Relaxed crystal structures

Cs2CdTe2 (Ibam), relaxed in r2SCAN+rVV10:
{"group": "Ibam", "cell": {"a": 7.907, "b": 15.342, "c": 7.399}, "sites": [["Cs", "8j", 0.1775, 0.3563, 0], ["Cd", "4a", 0, 0, 0.25], ["Te", "8j", 0.1907, 0.1041, 0]]}

K2Cd2Te3 (P41212), relaxed in r2SCAN+rVV10:
{"group": "P4_12_12", "cell": {"a": 8.346, "c": 14.155}, "sites": [["K", "8b", 0.5618, 0.1553, 0.0507], ["Cd", "8b", 0.0248, 0.1892, 0.1149], ["Te", "4a", 0.7142, 0.7142, 0], ["Te", "8b", 0.2206, 0.9137, 0.0768]]}

K2Cd2Te3 (C2/c), relaxed in r2SCAN+rVV10:
{"group": "C2/c", "cell": {"a": 17.51, "b": 16.309, "c": 7.806, "beta": 115.83}, "sites": [["K", "4e", 0, 0.0631, 0.25], ["K", "4e", 0, 0.7836, 0.25], ["K", "8f", 0.1113, 0.4126, 0.1263], ["Cd", "8f", 0.1884, 0.2328, 0.6201], ["Cd", "8f", 0.2204, 0.0755, 0.1434], ["Te", "8f", 0.1083, 0.3788, 0.6502], ["Te", "8f", 0.1367, 0.2105, 0.2203], ["Te", "8f", 0.1578, 0.0746, 0.7379]]}

Cs2Cd2Te3 (C2/c), relaxed in r2SCAN+rVV10:
{"group": "C2/c", "cell": {"a": 18.814, "b": 16.827, "c": 7.936, "beta": 115.12}, "sites": [["Cs", "4e", 0, 0.0616, 0.25], ["Cs", "4e", 0, 0.7945, 0.25], ["Cs", "8f", 0.1041, 0.4121, 0.1462], ["Cd", "8f", 0.1949, 0.227, 0.6327], ["Cd", "8f", 0.2272, 0.0752, 0.1538], ["Te", "8f", 0.1167, 0.3677, 0.6606], ["Te", "8f", 0.1496, 0.2036, 0.2403], ["Te", "8f", 0.1724, 0.0719, 0.7561]]}

K2Cd3Te4 (Ibam), relaxed in r2SCAN:
{"group": "Ibam", "cell": {"a": 6.733, "b": 12.561, "c": 15.358}, "sites": [["K", "8j", 0.2362, 0.1255, 0], ["Cd", "4b", 0.5, 0, 0.25], ["Cd", "8g", 0, 0.2243, 0.25], ["Te", "16k", 0.229, 0.3706, 0.1352]]}

Cs4CdTe3 (P213), relaxed in r2SCAN+rVV10:
{"group": "P2_13", "cell": {"a": 11.565}, "sites": [["Cs", "4a", 0.038, 0.038, 0.038], ["Cs", "4a", 0.3798, 0.3798, 0.3798], ["Cs", "4a", 0.5903, 0.5903, 0.5903], ["Cs", "4a", 0.808, 0.808, 0.808], ["Cd", "4a", 0.2096, 0.2096, 0.2096], ["Te", "12b", 0.3643, 0.0314, 0.2386]]}

Cs2Cd2Te3 (C2/c), relaxed in r2SCAN:
{"group": "C2/c", "cell": {"a": 19.122, "b": 16.909, "c": 8.05, "beta": 115.45}, "sites": [["Cs", "4e", 0, 0.0636, 0.25], ["Cs", "4e", 0, 0.7927, 0.25], ["Cs", "8f", 0.1044, 0.4116, 0.1425], ["Cd", "8f", 0.1948, 0.2267, 0.6305], ["Cd", "8f", 0.227, 0.0755, 0.1525], ["Te", "8f", 0.1181, 0.3674, 0.6591], ["Te", "8f", 0.1512, 0.2032, 0.2417], ["Te", "8f", 0.1731, 0.0719, 0.7571]]}

Cs2Cd2Te3 (I4/m), relaxed in r2SCAN+rVV10:
{"group": "I4/m", "cell": {"a": 18.853, "c": 7.256}, "sites": [["Cs", "8h", 0.6763, 0.2808, 0], ["Cs", "8h", 0.819, 0.066, 0], ["Cd", "16i", 0.5314, 0.1649, 0.2473], ["Te", "8h", 0.6128, 0.0761, 0], ["Te", "8h", 0.4725, 0.2651, 0], ["Te", "8h", 0.2629, 0.1216, 0]]}

Cs2Cd2Te3 (P41212), relaxed in r2SCAN+rVV10:
{"group": "P4_12_12", "cell": {"a": 8.781, "c": 14.965}, "sites": [["Cs", "8b", 0.5715, 0.2232, 0.0682], ["Cd", "8b", 0.0541, 0.2015, 0.1135], ["Te", "4a", 0.6586, 0.6586, 0], ["Te", "8b", 0.2465, 0.9465, 0.0647]]}

Cs2Cd2Te3 (P212121), relaxed in r2SCAN+rVV10:
{"group": "P2_12_12_1", "cell": {"a": 8.982, "b": 8.572, "c": 14.941}, "sites": [["Cs", "4a", 0.8237, 0.1966, 0.1911], ["Cs", "4a", 0.4953, 0.569, 0.0543], ["Cd", "4a", 0.305, 0.2088, 0.2386], ["Cd", "4a", 0.4425, 0.0545, 0.0116], ["Te", "4a", 0.9066, 0.6614, 0.1273], ["Te", "4a", 0.4815, 0.9406, 0.1898], ["Te", "4a", 0.2006, 0.2629, 0.0606]]}
